Relaxed structures: P63/mmc AlTi4N3(0001) on Pm-3m BaZrO3(100)

12 cells of AlTi4N3(0001) on 5 of BaZrO3(100), with [11-20] along [011]; the film is strained by −0.4% and −4.2% in the plane and +1.6% along its normal. The learned potential PET-MAD placed the film on the substrate, for up to three pairs of terminations. DFT then relaxed up to 6 Å on each side of the interface, with the rest of the substrate held and the rest of the film rigid, and the same atoms of each slab alone.

The interface (12 Al, 25 Ba, 36 N, 75 O, 48 Ti and 25 Zr atoms), relaxed in r2SCAN+rVV10:
221
Lattice="4.1947 4.1947 0 -12.5841 8.3894 0 0 0 44.8" pbc="T T F"
O -2.106 2.092 6.994
O 2.089 2.092 6.994
O -6.301 6.287 6.994
O -2.106 6.287 6.994
O -6.301 10.481 6.994
Ba -4.188 4.197 7.144
Ba 0.007 4.197 7.144
Ba -12.577 8.392 7.144
Ba -8.383 8.392 7.144
Ba -4.188 8.392 7.144
Zr -2.097 2.097 9.035
Zr 2.098 2.097 9.035
Zr -6.291 6.291 9.035
Zr -2.097 6.291 9.035
Zr -6.291 10.486 9.035
O -0.001 2.091 9.061
O -2.099 4.192 9.061
O 2.095 4.192 9.061
O -8.391 6.285 9.061
O -4.196 6.285 9.061
O -0.001 6.285 9.061
O -10.489 8.387 9.061
O -6.294 8.387 9.061
O -2.1 8.387 9.061
O -8.391 10.48 9.061
Ba 0 -0.001 11.209
O -2.098 2.096 11.186
O 2.097 2.096 11.186
Ba -4.194 4.194 11.209
Ba 0 4.194 11.209
O -6.293 6.29 11.186
O -2.098 6.29 11.186
Ba -8.389 8.389 11.209
Ba -4.194 8.389 11.209
O -6.293 10.485 11.186
Zr -2.097 2.097 13.275
O 0 2.097 13.275
Zr 2.097 2.097 13.275
O -6.292 4.195 13.275
O -2.097 4.195 13.275
O 2.097 4.195 13.275
O -8.389 6.292 13.275
Zr -6.292 6.292 13.275
O -4.195 6.292 13.275
Zr -2.097 6.292 13.275
O 0 6.292 13.275
O -10.487 8.389 13.275
O -6.292 8.389 13.275
O -8.389 10.487 13.275
Zr -6.292 10.487 13.275
Ba 0 0 15.373
O -2.097 2.097 15.373
O 2.097 2.097 15.373
Ba -4.195 4.195 15.373
Ba 0 4.195 15.373
O -6.292 6.292 15.373
O -2.097 6.292 15.373
Ba -8.389 8.389 15.373
Ba -4.195 8.389 15.373
O -6.292 10.487 15.373
Zr -2.097 2.097 17.47
O 0 2.097 17.47
Zr 2.097 2.097 17.47
O -6.292 4.195 17.47
O -2.097 4.195 17.47
O 2.097 4.195 17.47
O -8.389 6.292 17.47
Zr -6.292 6.292 17.47
O -4.195 6.292 17.47
Zr -2.097 6.292 17.47
O 0 6.292 17.47
O -10.487 8.389 17.47
O -6.292 8.389 17.47
O -8.389 10.487 17.47
Zr -6.292 10.487 17.47
Ba 0 0 19.568
O -2.097 2.097 19.568
O 2.097 2.097 19.568
Ba -4.195 4.195 19.568
Ba 0 4.195 19.568
O -6.292 6.292 19.568
O -2.097 6.292 19.568
Ba -8.389 8.389 19.568
Ba -4.195 8.389 19.568
O -6.292 10.487 19.568
O -0.01 2.065 21.473
Zr -2.1 2.099 21.641
O -2.13 4.211 21.637
O -8.391 6.243 21.619
Zr -6.287 6.308 21.643
O -4.228 6.376 21.589
Zr 2.056 2.101 21.689
O -6.28 4.23 21.717
O 2.063 4.19 21.661
Zr -2.094 6.296 21.68
O -0.012 6.314 21.696
O -10.45 8.36 21.701
O -6.368 8.398 21.661
Zr -6.299 10.471 21.68
O -8.389 10.492 21.771
Ba -8.467 8.322 23.612
Ba -0.102 0.104 23.741
O -1.823 2.138 23.683
O 1.762 2.07 23.737
Ba 0.003 4.097 23.702
Ba -4.163 4.245 23.684
O -2.387 6.332 23.719
Ba -4.094 8.383 23.737
O -6.337 6.45 23.853
O -5.991 10.39 23.89
O -0.034 6.254 25.015
O -8.552 10.368 25.109
Zr -2.282 2.166 25.76
Zr -1.893 6.248 25.837
O -2.432 4.214 25.874
O 2.161 4.32 25.934
Zr -6.023 6.263 25.941
Zr -6.76 10.568 25.857
Zr 2.074 2.198 25.956
O -6.07 4.283 25.997
O -11.013 8.373 26.036
O -0.067 2.431 26.133
O -4.048 6.622 26.074
O -8.043 6.575 26.913
O -6.124 8.7 26.923
Ti -0.118 2.771 28.109
Ti -11.907 8.394 28.132
Ti -2.944 3.563 28.249
Ti -5.841 4.221 28.213
Ti 1.924 4.832 28.231
Ti -3.745 6.386 28.235
Ti -4.448 9.213 28.232
Ti -9.234 7.718 28.321
Ti -6.558 7.101 28.427
Ti -0.851 5.674 28.468
Ti -7.155 9.804 28.492
Ti -9.9 10.5 28.588
N -0.639 1.188 29.369
N -1.341 3.982 29.408
N -4.173 4.732 29.381
N 1.427 3.303 29.516
N -6.96 5.394 29.46
N 0.805 6.122 29.465
N -2.081 6.824 29.5
N -4.857 7.525 29.451
N -10.45 8.864 29.527
N -5.528 10.311 29.547
N -7.694 8.203 29.581
N -8.278 11.049 29.553
Ti -1.816 2.407 30.64
Ti 0.93 1.676 30.682
Ti -4.617 3.115 30.686
Ti 3.079 3.802 30.713
Ti 0.273 4.473 30.703
Ti -2.546 5.176 30.683
Ti -5.311 5.865 30.67
Ti -8.115 6.568 30.731
Ti -10.918 7.306 30.737
Ti -3.232 7.978 30.684
Ti -6.013 8.66 30.744
Ti -8.815 9.37 30.79
N -0.201 2.861 31.976
N -2.989 3.554 31.965
N -5.795 4.255 31.972
N 1.897 4.964 31.973
N -0.9 5.66 31.973
N -3.698 6.354 31.973
N -6.486 7.043 31.99
N -9.28 7.742 32.011
N -12.086 8.458 31.992
N -4.391 9.145 31.991
N -7.184 9.847 32.008
N -9.994 10.558 31.994
Ti -0.671 1.232 33.245
Ti 1.426 3.33 33.245
Ti -1.37 4.029 33.245
Ti -4.167 4.728 33.245
Ti -6.963 5.427 33.245
Ti 0.727 6.126 33.245
Ti -2.069 6.825 33.245
Ti -4.866 7.524 33.245
Ti -7.662 8.223 33.245
Ti -10.459 8.922 33.245
Ti -5.565 10.321 33.245
Ti -8.361 11.02 33.245
N 0.955 1.707 34.462
N -1.842 2.406 34.462
N -4.638 3.105 34.462
N 3.052 3.804 34.462
N 0.256 4.503 34.462
N -2.541 5.202 34.462
N -5.337 5.902 34.462
N -8.134 6.601 34.462
N -10.93 7.3 34.462
N -3.24 7.999 34.462
N -6.037 8.698 34.462
N -8.833 9.397 34.462
Ti -0.218 2.88 35.64
Ti -3.015 3.579 35.64
Ti -5.811 4.278 35.64
Ti 1.879 4.977 35.64
Ti -0.918 5.676 35.64
Ti -3.714 6.375 35.64
Ti -6.511 7.074 35.64
Ti -9.307 7.774 35.64
Ti -12.103 8.473 35.64
Ti -4.413 9.172 35.64
Ti -7.21 9.871 35.64
Ti -10.006 10.57 35.64
Al -0.701 1.265 37.883
Al 1.396 3.363 37.883
Al -1.4 4.062 37.883
Al -4.197 4.761 37.883
Al -6.993 5.46 37.883
Al 0.697 6.159 37.883
Al -2.1 6.858 37.883
Al -4.896 7.557 37.883
Al -7.692 8.256 37.883
Al -10.489 8.956 37.883
Al -5.595 10.354 37.883
Al -8.392 11.053 37.883

The strained slab of P63/mmc AlTi4N3(0001) alone (12 Al, 36 N and 48 Ti atoms), relaxed in r2SCAN+rVV10:
96
Lattice="4.1947 4.1947 0 -12.5841 8.3894 0 0 0 23.04" pbc="T T F"
Ti -0.378 2.889 6.763
Ti -3.174 3.588 6.763
Ti -5.971 4.287 6.763
Ti 1.72 4.986 6.763
Ti -1.077 5.686 6.763
Ti -3.873 6.385 6.763
Ti -6.67 7.084 6.763
Ti -9.466 7.783 6.763
Ti -12.263 8.482 6.763
Ti -4.572 9.181 6.763
Ti -7.369 9.88 6.763
Ti -10.165 10.579 6.763
N -0.85 1.263 7.907
N 1.247 3.361 7.907
N -1.549 4.06 7.907
N -4.346 4.759 7.907
N -7.142 5.458 7.907
N 0.548 6.157 7.907
N -2.248 6.856 7.907
N -5.045 7.555 7.907
N -7.841 8.255 7.907
N -10.638 8.954 7.907
N -5.744 10.352 7.907
N -8.541 11.051 7.907
Ti 0.773 1.737 9.132
Ti -2.023 2.436 9.132
Ti 2.87 3.834 9.132
Ti 0.074 4.533 9.132
Ti -2.723 5.232 9.132
Ti -5.519 5.931 9.132
Ti -8.316 6.631 9.132
Ti -0.625 7.33 9.132
Ti -3.422 8.029 9.132
Ti -6.218 8.728 9.132
Ti -9.015 9.427 9.132
Ti -6.917 11.524 9.132
N -0.397 2.906 10.414
N -3.193 3.605 10.414
N -5.99 4.304 10.414
N 1.701 5.003 10.414
N -1.096 5.702 10.414
N -3.892 6.402 10.414
N -6.689 7.101 10.414
N -9.485 7.8 10.414
N -12.282 8.499 10.414
N -4.591 9.198 10.414
N -7.388 9.897 10.414
N -10.184 10.596 10.414
Ti -0.868 1.279 11.673
Ti 1.229 3.377 11.673
Ti -1.567 4.076 11.673
Ti -4.364 4.775 11.673
Ti -7.16 5.474 11.673
Ti 0.53 6.173 11.673
Ti -2.267 6.872 11.673
Ti -5.063 7.572 11.673
Ti -7.86 8.271 11.673
Ti -10.656 8.97 11.673
Ti -5.762 10.368 11.673
Ti -8.559 11.067 11.673
N 0.757 1.754 12.89
N -2.039 2.453 12.89
N 2.855 3.851 12.89
N 0.058 4.551 12.89
N -2.738 5.25 12.89
N -5.535 5.949 12.89
N -8.331 6.648 12.89
N -0.641 7.347 12.89
N -3.437 8.046 12.89
N -6.234 8.745 12.89
N -9.03 9.444 12.89
N -6.933 11.542 12.89
Ti -0.416 2.927 14.068
Ti -3.212 3.626 14.068
Ti -6.009 4.325 14.068
Ti 1.681 5.024 14.068
Ti -1.115 5.723 14.068
Ti -3.911 6.423 14.068
Ti -6.708 7.122 14.068
Ti -9.504 7.821 14.068
Ti -12.301 8.52 14.068
Ti -4.611 9.219 14.068
Ti -7.407 9.918 14.068
Ti -10.204 10.617 14.068
Al -0.898 1.312 16.311
Al 1.199 3.41 16.311
Al -1.598 4.109 16.311
Al -4.394 4.808 16.311
Al -7.191 5.507 16.311
Al 0.5 6.206 16.311
Al -2.297 6.906 16.311
Al -5.093 7.605 16.311
Al -7.89 8.304 16.311
Al -10.686 9.003 16.311
Al -5.792 10.401 16.311
Al -8.589 11.1 16.311

The interface (12 Al, 25 Ba, 36 N, 75 O, 48 Ti and 25 Zr atoms), relaxed in r2SCAN+rVV10:
221
Lattice="4.1947 4.1947 0 -12.5841 8.3894 0 0 0 44.8" pbc="T T F"
Zr -2.099 2.093 6.679
O 0.002 2.095 6.651
O -6.289 4.192 6.652
O -2.094 4.192 6.652
O 2.101 4.192 6.652
O -8.387 6.289 6.651
Zr -6.294 6.288 6.679
O -4.192 6.289 6.651
Zr -2.099 6.288 6.679
O 0.002 6.289 6.651
O -10.483 8.387 6.652
O -6.289 8.387 6.652
Zr -10.489 10.483 6.679
O -8.387 10.484 6.651
Zr -6.294 10.483 6.679
Ba -4.197 4.192 8.586
Ba -0.002 4.192 8.586
Ba 4.193 4.192 8.586
Ba -8.391 8.387 8.586
Ba -4.197 8.387 8.586
O -2.095 2.096 8.662
O -6.29 6.29 8.662
O -2.095 6.291 8.662
O -10.485 10.485 8.662
O -6.29 10.485 8.662
Zr -2.1 2.096 10.781
O 0.001 2.095 10.772
Zr 2.095 2.096 10.781
O -6.289 4.194 10.774
O -2.094 4.194 10.774
O 2.1 4.194 10.774
O -8.388 6.289 10.772
Zr -6.294 6.291 10.781
O -4.193 6.289 10.772
Zr -2.1 6.291 10.781
O 0.001 6.289 10.772
O -10.484 8.388 10.774
O -6.289 8.388 10.774
O -8.388 10.484 10.772
Zr -6.294 10.486 10.781
Ba 0 0 12.857
O -2.097 2.097 12.857
O 2.097 2.097 12.857
Ba -4.195 4.195 12.857
Ba 0 4.195 12.857
O -6.292 6.292 12.857
O -2.097 6.292 12.857
Ba -8.389 8.389 12.857
Ba -4.195 8.389 12.857
O -6.292 10.487 12.857
Zr -2.097 2.097 14.954
O 0 2.097 14.954
Zr 2.097 2.097 14.954
O -6.292 4.195 14.954
O -2.097 4.195 14.954
O 2.097 4.195 14.954
O -8.389 6.292 14.954
Zr -6.292 6.292 14.954
O -4.195 6.292 14.954
Zr -2.097 6.292 14.954
O 0 6.292 14.954
O -10.487 8.389 14.954
O -6.292 8.389 14.954
O -8.389 10.487 14.954
Zr -6.292 10.487 14.954
Ba 0 0 17.051
O -2.097 2.097 17.051
O 2.097 2.097 17.051
Ba -4.195 4.195 17.051
Ba 0 4.195 17.051
O -6.292 6.292 17.051
O -2.097 6.292 17.051
Ba -8.389 8.389 17.051
Ba -4.195 8.389 17.051
O -6.292 10.487 17.051
Zr -2.097 2.097 19.149
O 0 2.097 19.149
Zr 2.097 2.097 19.149
O -6.292 4.195 19.149
O -2.097 4.195 19.149
O 2.097 4.195 19.149
O -8.389 6.292 19.149
Zr -6.292 6.292 19.149
O -4.195 6.292 19.149
Zr -2.097 6.292 19.149
O 0 6.292 19.149
O -10.487 8.389 19.149
O -6.292 8.389 19.149
O -8.389 10.487 19.149
Zr -6.292 10.487 19.149
O 2.008 2.186 21.211
Ba -4.192 4.194 21.245
Ba 0.015 4.18 21.236
O -2.098 6.295 21.225
Ba -8.433 8.433 21.241
Ba -4.21 8.405 21.235
O -6.201 10.397 21.216
Ba -8.35 12.545 21.243
O -2.081 2.081 21.28
O -6.32 6.317 21.28
O -10.488 8.39 23.145
O -8.391 10.486 23.138
Zr -2.091 2.094 23.284
Zr -6.299 6.3 23.277
O -6.283 4.227 23.361
O -2.104 4.168 23.355
O -4.226 6.284 23.351
Zr -2.097 6.293 23.394
O 0.029 6.302 23.363
Zr -10.483 10.483 23.391
Zr -6.3 10.491 23.4
O -0.046 2.122 23.477
O 2.076 4.242 23.473
O -8.344 6.268 23.501
O -6.267 8.344 23.498
Ba -4.186 4.194 25.333
O -2.118 6.292 25.346
O -10.322 10.332 25.329
O -6.479 10.668 25.335
Ba -0.065 4.261 25.433
Ba -4.121 8.316 25.434
Ba -8.479 8.465 25.397
Ba -8.331 12.523 25.386
O -2.295 2.314 26.141
O -6.044 6.067 26.19
Ti -2.361 2.384 28.012
Ti -5.931 5.955 28.049
Ti -3.093 5.216 28.634
Ti -0.992 7.317 28.637
Ti 0.397 1.73 28.667
Ti 2.496 3.828 28.669
Ti -0.282 4.505 28.726
Ti -8.677 6.607 28.669
Ti -3.798 8.021 28.729
Ti -6.579 8.708 28.665
Ti -9.37 9.401 28.671
Ti -7.277 11.509 28.664
N -3.556 3.586 29.714
N -6.344 4.3 29.737
N -4.272 6.373 29.736
N -7.041 7.072 29.729
N -0.06 0.091 29.804
N 2.031 2.193 29.773
N -0.781 2.874 29.756
N 1.35 5.006 29.755
N -1.471 5.693 29.778
N -9.851 7.784 29.803
N -4.962 9.185 29.821
N -7.754 9.882 29.8
Ti -4.767 4.796 30.944
Ti -1.26 1.289 30.97
Ti 0.881 3.343 31.03
Ti -1.944 4.049 30.972
Ti -7.5 5.464 30.988
Ti 0.174 6.167 30.972
Ti -2.611 6.835 31.024
Ti -5.435 7.529 30.987
Ti -8.232 8.261 31.013
Ti -11.019 8.973 31.013
Ti -6.132 10.355 31.023
Ti -8.942 11.049 31.012
N 0.38 1.734 32.28
N -2.41 2.439 32.273
N 2.489 3.843 32.28
N -0.312 4.536 32.269
N -3.11 5.225 32.261
N -5.899 5.927 32.279
N -8.693 6.625 32.276
N -1.002 7.333 32.261
N -3.803 8.026 32.269
N -6.597 8.721 32.276
N -9.396 9.425 32.29
N -7.301 11.525 32.284
Ti -0.082 0.11 33.532
Ti 2.015 2.207 33.532
Ti -0.782 2.906 33.532
Ti -3.578 3.606 33.532
Ti -6.374 4.305 33.532
Ti 1.316 5.004 33.532
Ti -1.481 5.703 33.532
Ti -4.277 6.402 33.532
Ti -7.074 7.101 33.532
Ti -9.87 7.8 33.532
Ti -4.976 9.198 33.532
Ti -7.773 9.898 33.532
N -1.253 1.284 34.749
N 0.844 3.381 34.749
N -1.952 4.08 34.749
N -4.749 4.779 34.749
N -7.545 5.479 34.749
N 0.145 6.178 34.749
N -2.651 6.877 34.749
N -5.448 7.576 34.749
N -8.244 8.275 34.749
N -11.041 8.974 34.749
N -6.147 10.372 34.749
N -8.943 11.071 34.749
Ti 0.37 1.758 35.927
Ti -2.426 2.457 35.927
Ti 2.468 3.855 35.927
Ti -0.329 4.554 35.927
Ti -3.125 5.253 35.927
Ti -5.922 5.952 35.927
Ti -8.718 6.651 35.927
Ti -1.028 7.351 35.927
Ti -3.825 8.05 35.927
Ti -6.621 8.749 35.927
Ti -9.417 9.448 35.927
Ti -7.32 11.545 35.927
Al -0.113 0.143 38.17
Al 1.985 2.24 38.17
Al -0.812 2.94 38.17
Al -3.608 3.639 38.17
Al -6.404 4.338 38.17
Al 1.286 5.037 38.17
Al -1.511 5.736 38.17
Al -4.307 6.435 38.17
Al -7.104 7.134 38.17
Al -9.9 7.833 38.17
Al -5.006 9.232 38.17
Al -7.803 9.931 38.17

The interface (12 Al, 25 Ba, 36 N, 75 O, 48 Ti and 25 Zr atoms), relaxed in r2SCAN+rVV10:
221
Lattice="4.1947 4.1947 0 -12.5841 8.3894 0 0 0 44.8" pbc="T T F"
O -2.106 2.092 6.882
O 2.089 2.092 6.882
O -6.301 6.287 6.882
O -2.106 6.287 6.882
O -6.301 10.481 6.882
Ba -4.188 4.197 7.032
Ba 0.007 4.197 7.032
Ba -12.577 8.392 7.032
Ba -8.383 8.392 7.032
Ba -4.188 8.392 7.032
Zr -2.097 2.097 8.923
O -0.001 2.091 8.949
Zr 2.098 2.097 8.923
O -2.099 4.192 8.949
O 2.095 4.192 8.949
O -8.391 6.285 8.949
Zr -6.291 6.291 8.923
O -4.196 6.285 8.949
Zr -2.097 6.291 8.923
O -0.001 6.285 8.949
O -10.489 8.387 8.949
O -6.294 8.387 8.949
O -2.1 8.387 8.949
O -8.391 10.48 8.949
Zr -6.291 10.486 8.923
Ba 0 -0.001 11.097
O -2.098 2.096 11.074
O 2.097 2.096 11.074
Ba -4.194 4.194 11.097
Ba 0 4.194 11.097
O -6.293 6.29 11.074
O -2.098 6.29 11.074
Ba -8.389 8.389 11.097
Ba -4.194 8.389 11.097
O -6.293 10.485 11.074
Zr -2.097 2.097 13.164
O 0 2.097 13.164
Zr 2.097 2.097 13.164
O -6.292 4.195 13.164
O -2.097 4.195 13.164
O 2.097 4.195 13.164
O -8.389 6.292 13.164
Zr -6.292 6.292 13.164
O -4.195 6.292 13.164
Zr -2.097 6.292 13.164
O 0 6.292 13.164
O -10.487 8.389 13.164
O -6.292 8.389 13.164
O -8.389 10.487 13.164
Zr -6.292 10.487 13.164
Ba 0 0 15.261
O -2.097 2.097 15.261
O 2.097 2.097 15.261
Ba -4.195 4.195 15.261
Ba 0 4.195 15.261
O -6.292 6.292 15.261
O -2.097 6.292 15.261
Ba -8.389 8.389 15.261
Ba -4.195 8.389 15.261
O -6.292 10.487 15.261
Zr -2.097 2.097 17.358
O 0 2.097 17.358
Zr 2.097 2.097 17.358
O -6.292 4.195 17.358
O -2.097 4.195 17.358
O 2.097 4.195 17.358
O -8.389 6.292 17.358
Zr -6.292 6.292 17.358
O -4.195 6.292 17.358
Zr -2.097 6.292 17.358
O 0 6.292 17.358
O -10.487 8.389 17.358
O -6.292 8.389 17.358
O -8.389 10.487 17.358
Zr -6.292 10.487 17.358
Ba 0 0 19.456
O -2.097 2.097 19.456
O 2.097 2.097 19.456
Ba -4.195 4.195 19.456
Ba 0 4.195 19.456
O -6.292 6.292 19.456
O -2.097 6.292 19.456
Ba -8.389 8.389 19.456
Ba -4.195 8.389 19.456
O -6.292 10.487 19.456
O -4.198 6.3 21.443
O -10.475 8.384 21.439
O -2.107 8.392 21.442
O -8.385 10.472 21.439
Zr -6.27 6.269 21.545
Zr -2.111 6.306 21.538
Zr -10.47 10.47 21.536
Zr -6.313 10.507 21.544
Zr -2.096 2.096 21.562
O 0.018 2.088 21.565
O -2.107 4.212 21.573
O 2.108 4.176 21.566
O -8.389 6.291 21.65
O -0.017 6.302 21.574
O -6.291 8.387 21.65
Ba -0.051 0.051 23.614
O -2.088 2.088 23.6
Ba -4.137 4.14 23.619
Ba -8.399 8.398 23.593
Ba -4.184 8.377 23.601
Ba 0.012 4.182 23.651
O -6.054 6.051 23.668
O -2.316 6.508 23.682
O -10.278 10.274 23.676
O -6.538 10.728 23.66
O -8.395 6.291 25.255
O -6.294 8.39 25.256
O 0.042 2.059 25.402
O 2.134 4.15 25.402
O -2.122 4.227 25.409
O -0.031 6.32 25.409
Zr -2.08 2.082 25.706
Zr 2.04 2.155 25.73
Zr -2.015 6.213 25.717
Zr -6.366 6.364 25.661
Zr -6.215 10.408 25.656
O -6.404 4.286 26.247
O -4.293 6.397 26.248
O -10.396 8.308 26.259
O -8.317 10.387 26.257
Al -4.391 6.57 28.109
Al -10.239 8.133 28.121
Al -2.386 8.58 28.108
Al -8.141 10.227 28.119
Al -7.361 7.346 28.427
Al -5.328 9.512 28.42
Al -0.485 0.472 28.47
Al -1.065 3.098 28.484
Al -3.771 3.761 28.502
Al 1.085 5.246 28.483
Al 1.652 2.53 28.581
Al -1.677 5.862 28.551
Ti -4.047 8.231 30.487
Ti -7.557 11.739 30.517
Ti -3.358 5.442 30.639
Ti -6.139 6.128 30.558
Ti -8.961 6.854 30.627
Ti -1.258 7.543 30.639
Ti -6.866 8.949 30.627
Ti -9.646 9.633 30.581
Ti 0.119 1.953 30.714
Ti -2.661 2.649 30.722
Ti 2.228 4.062 30.714
Ti -0.557 4.74 30.686
N -2.193 4.29 31.84
N -4.992 4.981 31.786
N -7.779 5.671 31.751
N -0.107 6.375 31.84
N -2.895 7.079 31.786
N -5.682 7.768 31.751
N -8.483 8.472 31.781
N -11.266 9.155 31.792
N -6.39 10.573 31.778
N -9.167 11.254 31.792
N -1.491 1.478 31.864
N 0.611 3.571 31.857
Ti -0.306 0.294 33.03
Ti 1.791 2.393 33.035
Ti -3.824 3.813 33.036
Ti -6.617 4.507 32.997
Ti -1.72 5.904 33.038
Ti -4.517 6.606 32.997
Ti -7.307 7.296 33
Ti -10.1 7.987 33.002
Ti -5.201 9.385 32.994
Ti -7.999 10.088 33.002
Ti -1.015 3.103 33.058
Ti 1.08 5.199 33.058
N 0.156 1.93 34.292
N -2.641 2.629 34.292
N 2.253 4.028 34.292
N -0.543 4.727 34.292
N -3.34 5.426 34.292
N -6.136 6.125 34.292
N -8.933 6.824 34.292
N -1.242 7.523 34.292
N -4.039 8.222 34.292
N -6.835 8.921 34.292
N -9.632 9.62 34.292
N -7.534 11.718 34.292
Ti -1.471 1.456 35.554
Ti 0.626 3.554 35.554
Ti -2.17 4.253 35.554
Ti -4.967 4.952 35.554
Ti -7.763 5.651 35.554
Ti -0.073 6.35 35.554
Ti -2.869 7.049 35.554
Ti -5.666 7.748 35.554
Ti -8.462 8.447 35.554
Ti -11.259 9.147 35.554
Ti -6.365 10.545 35.554
Ti -9.161 11.244 35.554
N -0.299 0.284 36.801
N 1.798 2.381 36.801
N -0.998 3.08 36.801
N -3.794 3.779 36.801
N -6.591 4.478 36.801
N 1.099 5.177 36.801
N -1.697 5.877 36.801
N -4.494 6.576 36.801
N -7.29 7.275 36.801
N -10.086 7.974 36.801
N -5.193 9.372 36.801
N -7.989 10.071 36.801
Ti 0.169 1.906 37.966
Ti -2.627 2.605 37.966
Ti 2.267 4.003 37.966
Ti -0.53 4.702 37.966
Ti -3.326 5.402 37.966
Ti -6.123 6.101 37.966
Ti -8.919 6.8 37.966
Ti -1.229 7.499 37.966
Ti -4.025 8.198 37.966
Ti -6.822 8.897 37.966
Ti -9.618 9.596 37.966
Ti -7.521 11.694 37.966

The strained slab of P63/mmc AlTi4N3(0001) alone (12 Al, 36 N and 48 Ti atoms), relaxed in r2SCAN+rVV10:
96
Lattice="4.1947 4.1947 0 -12.5841 8.3894 0 0 0 23.04" pbc="T T F"
Al -0.338 0.321 6.724
Al 1.76 2.419 6.724
Al -1.037 3.118 6.723
Al -3.833 3.817 6.724
Al -6.63 4.516 6.724
Al 1.061 5.215 6.724
Al -1.736 5.914 6.724
Al -4.532 6.613 6.724
Al -7.329 7.312 6.724
Al -10.126 8.012 6.723
Al -5.231 9.409 6.723
Al -8.028 10.109 6.724
Ti 0.145 1.936 8.972
Ti -2.651 2.635 8.972
Ti 2.242 4.033 8.972
Ti -0.554 4.732 8.972
Ti -3.35 5.432 8.972
Ti -6.147 6.131 8.972
Ti -8.944 6.83 8.972
Ti -1.253 7.529 8.972
Ti -4.05 8.228 8.972
Ti -6.846 8.927 8.972
Ti -9.643 9.626 8.972
Ti -7.545 11.724 8.972
N -1.479 1.462 10.152
N 0.619 3.56 10.152
N -2.178 4.259 10.152
N -4.974 4.958 10.152
N -7.771 5.657 10.152
N -0.08 6.356 10.152
N -2.877 7.056 10.152
N -5.673 7.755 10.152
N -8.47 8.454 10.152
N -11.266 9.153 10.152
N -6.372 10.551 10.152
N -9.169 11.25 10.152
Ti -0.304 0.288 11.371
Ti 1.794 2.385 11.372
Ti -1.003 3.085 11.371
Ti -3.799 3.784 11.371
Ti -6.596 4.483 11.371
Ti 1.095 5.182 11.372
Ti -1.702 5.881 11.372
Ti -4.498 6.58 11.371
Ti -7.295 7.279 11.372
Ti -10.091 7.978 11.371
Ti -5.198 9.377 11.371
Ti -7.994 10.076 11.371
N 0.168 1.914 12.637
N -2.629 2.614 12.637
N 2.265 4.012 12.637
N -0.531 4.711 12.637
N -3.328 5.41 12.637
N -6.124 6.109 12.637
N -8.921 6.808 12.637
N -1.23 7.507 12.637
N -4.027 8.207 12.637
N -6.823 8.906 12.637
N -9.62 9.605 12.637
N -7.522 11.702 12.637
Ti -1.459 1.44 13.9
Ti 0.638 3.538 13.9
Ti -2.158 4.237 13.9
Ti -4.955 4.936 13.9
Ti -7.751 5.635 13.9
Ti -0.061 6.334 13.9
Ti -2.857 7.034 13.9
Ti -5.654 7.733 13.9
Ti -8.45 8.432 13.9
Ti -11.247 9.131 13.9
Ti -6.353 10.529 13.9
Ti -9.149 11.228 13.9
N -0.287 0.268 15.147
N 1.81 2.365 15.147
N -0.986 3.064 15.147
N -3.782 3.763 15.147
N -6.579 4.463 15.147
N 1.111 5.162 15.147
N -1.685 5.861 15.147
N -4.482 6.56 15.147
N -7.278 7.259 15.147
N -10.075 7.958 15.147
N -5.181 9.356 15.147
N -7.977 10.055 15.147
Ti 0.181 1.89 16.312
Ti -2.615 2.589 16.312
Ti 2.279 3.988 16.312
Ti -0.518 4.687 16.312
Ti -3.314 5.386 16.312
Ti -6.111 6.085 16.312
Ti -8.907 6.784 16.312
Ti -1.217 7.483 16.312
Ti -4.013 8.182 16.312
Ti -6.81 8.881 16.312
Ti -9.606 9.581 16.312
Ti -7.509 11.678 16.312
